Relaxed surfaces of PrNiP2 (I-4m2)

Miller indices refer to the conventional cell with roughly a = 3.9 Å, c = 9.0 Å. A slab's termination, or an adsorbate's site, needn't be the most stable one. Unless it was free, the lattice is the bulk crystal's, which may come from another functional.

A (110) slab (6 Ni, 12 P and 6 Pr atoms), relaxed in RPBE:
24
Lattice="5.6563 0 0 0 9.2811 0 0 0 24.0445" pbc="T T F"
Ni 4.242 6.961 8.225
P 2.775 5.726 9.14
P 0.054 8.196 9.14
Pr 2.795 0.233 9.213
Pr 0.033 4.407 9.213
P 5.601 1.174 9.275
P 2.883 3.467 9.275
Ni 1.414 6.961 10.495
Ni 4.242 2.32 10.755
P 5.633 5.814 11.896
P 2.851 8.108 11.896
Pr 0.022 0 12.022
Pr 2.807 4.641 12.022
P 2.851 1.173 12.148
P 5.633 3.467 12.148
Ni 4.242 6.961 13.289
Ni 1.414 2.32 13.55
Pr 0.033 4.874 14.832
P 2.883 5.814 14.77
P 5.601 8.108 14.77
Pr 2.795 9.048 14.832
P 0.054 1.086 14.905
P 2.775 3.555 14.905
Ni 4.242 2.32 15.82

A (110) slab with C added as an adsorbate (1 C, 6 Ni, 12 P and 6 Pr atoms), relaxed in RPBE with the first 15 atoms held:
25
Lattice="5.6563 0 0 0 9.2811 0 0 0 24.0445" pbc="T T F"
Ni 4.242 6.961 6.975
P 2.775 5.726 7.89
P 0.054 8.196 7.89
Pr 2.795 0.233 7.963
P 5.601 1.174 8.025
P 2.883 3.467 8.025
Pr 0.033 4.407 7.963
Ni 1.414 6.961 9.245
Ni 4.242 2.32 9.505
P 5.633 5.814 10.646
P 2.851 8.108 10.646
Pr 0.022 0 10.772
Pr 2.807 4.641 10.772
P 2.851 1.173 10.898
P 5.633 3.467 10.898
Ni 4.295 6.994 12.019
Ni 1.357 2.249 12.267
P 2.739 6.21 13.361
Pr 5.623 4.733 13.521
P 5.585 8.065 13.577
Pr 2.796 9.156 13.58
P 0.038 1.036 13.69
C 2.871 4.61 13.859
P 2.508 2.963 14.082
Ni 4.26 2.066 14.866

A (110) slab with C added as an adsorbate (1 C, 6 Ni, 12 P and 6 Pr atoms), relaxed in RPBE with the first 15 atoms held:
25
Lattice="5.6563 0 0 0 9.2811 0 0 0 24.0445" pbc="T T F"
Ni 4.242 6.961 6.975
P 2.775 5.726 7.89
P 0.054 8.196 7.89
Pr 2.795 0.233 7.963
P 5.601 1.174 8.025
P 2.883 3.467 8.025
Pr 0.033 4.407 7.963
Ni 1.414 6.961 9.245
Ni 4.242 2.32 9.505
P 5.633 5.814 10.646
P 2.851 8.108 10.646
Pr 0.022 0 10.772
Pr 2.807 4.641 10.772
P 2.851 1.173 10.898
P 5.633 3.467 10.898
Ni 4.251 6.963 12.031
Ni 1.338 2.263 12.299
Ni 4.194 2.551 12.622
C 3.239 4.068 13.481
Pr 0.275 4.973 13.53
P 3.109 5.837 13.588
P 5.521 8.092 13.564
Pr 2.721 9.061 13.566
P 5.611 1.053 13.712
P 2.435 2.714 14.265

A (110) slab (6 Ni, 12 P and 6 Pr atoms), relaxed in RPBE with the first 15 atoms held:
24
Lattice="5.6563 0 0 0 9.2811 0 0 0 24.0445" pbc="T T F"
Ni 4.242 6.961 6.975
P 2.775 5.726 7.89
P 0.054 8.196 7.89
Pr 2.795 0.233 7.963
P 5.601 1.174 8.025
P 2.883 3.467 8.025
Pr 0.033 4.407 7.963
Ni 1.414 6.961 9.245
Ni 4.242 2.32 9.505
P 5.633 5.814 10.646
P 2.851 8.108 10.646
Pr 0.022 0 10.772
Pr 2.807 4.641 10.772
P 2.851 1.173 10.898
P 5.633 3.467 10.898
Ni 4.242 6.961 12.054
Ni 1.414 2.321 12.285
Ni 4.242 2.321 12.372
Pr 0.089 4.921 13.565
P 2.932 5.809 13.568
P 5.554 8.115 13.566
Pr 2.74 9.003 13.565
P 0.002 1.097 13.655
P 2.826 3.546 13.655

A (110) slab with CH3 added as an adsorbate (1 C, 3 H, 6 Ni, 12 P and 6 Pr atoms), relaxed in RPBE with the first 15 atoms held:
28
Lattice="5.6563 0 0 0 9.2811 0 0 0 24.0445" pbc="T T F"
Ni 4.242 6.961 6.975
P 2.775 5.726 7.89
P 0.054 8.196 7.89
Pr 2.795 0.233 7.963
P 5.601 1.174 8.025
P 2.883 3.467 8.025
Pr 0.033 4.407 7.963
Ni 1.414 6.961 9.245
Ni 4.242 2.32 9.505
P 5.633 5.814 10.646
P 2.851 8.108 10.646
Pr 0.022 0 10.772
Pr 2.807 4.641 10.772
P 2.851 1.173 10.898
P 5.633 3.467 10.898
Ni 4.253 6.966 12.066
Ni 1.43 2.312 12.31
P 2.9 5.792 13.535
P 5.614 8.147 13.498
P 5.621 1.126 13.567
P 2.902 3.531 13.573
Pr 0.027 4.781 13.558
Pr 2.769 9.033 13.668
Ni 4.053 2.124 14.708
C 3.534 0.871 16.173
H 3.912 9.109 16.176
H 2.455 0.869 16.423
H 4.045 1.359 17.023

A (110) slab with CH3 added as an adsorbate (1 C, 3 H, 6 Ni, 12 P and 6 Pr atoms), relaxed in RPBE with the first 15 atoms held:
28
Lattice="5.6563 0 0 0 9.2811 0 0 0 24.0445" pbc="T T F"
Ni 4.242 6.961 6.975
P 2.775 5.726 7.89
P 0.054 8.196 7.89
Pr 2.795 0.233 7.963
P 5.601 1.174 8.025
P 2.883 3.467 8.025
Pr 0.033 4.407 7.963
Ni 1.414 6.961 9.245
Ni 4.242 2.32 9.505
P 5.633 5.814 10.646
P 2.851 8.108 10.646
Pr 0.022 0 10.772
Pr 2.807 4.641 10.772
P 2.851 1.173 10.898
P 5.633 3.467 10.898
Ni 4.262 6.978 12.057
Ni 1.402 2.312 12.339
Ni 4.232 2.317 12.389
Pr 0.105 4.944 13.54
Pr 2.692 8.912 13.508
P 2.964 5.801 13.596
P 5.626 1.142 13.682
P 2.828 3.539 13.697
P 5.508 8.151 13.692
C 5.6 1.514 15.54
H 0.427 2.487 15.725
H 4.571 1.551 15.924
H 0.497 0.742 16.094
